Relaxed point defects in Li2CaSiO4 (I-42m)

Each is one defect in a periodic cell, named by the atoms that it adds and removes. Nearby atoms may have rearranged, and its site needn't be the most stable one. Unless it was free, the lattice is the bulk crystal's, which may come from another functional.

One interstitial O atom (Ca2Li4O9Si2), relaxed in r2SCAN with the lattice free:
17
Lattice="-5.0372 -0.1459 0.0433 -0.146 -5.2931 -0.0761 -0.0576 0.1034 6.5525" pbc="T T T"
O -4.415 -3.254 0.35
O -4.347 -4.615 0.923
O -1.059 -0.939 0.93
Li -2.691 -5.296 1.643
Li -0.094 -2.35 1.826
O -1.729 -3.528 2.202
O -3.557 -1.482 2.517
Si -2.628 -2.618 3.247
Ca -0.224 -5.145 3.276
O -3.635 -3.683 3.998
O -1.608 -1.767 4.236
Li -2.638 -0.014 4.857
Li -4.979 -2.784 5.019
O -1.21 -4.39 5.409
O -4.136 -0.992 5.592
Ca -2.352 -2.557 6.468
Si -0.162 -0.027 6.455
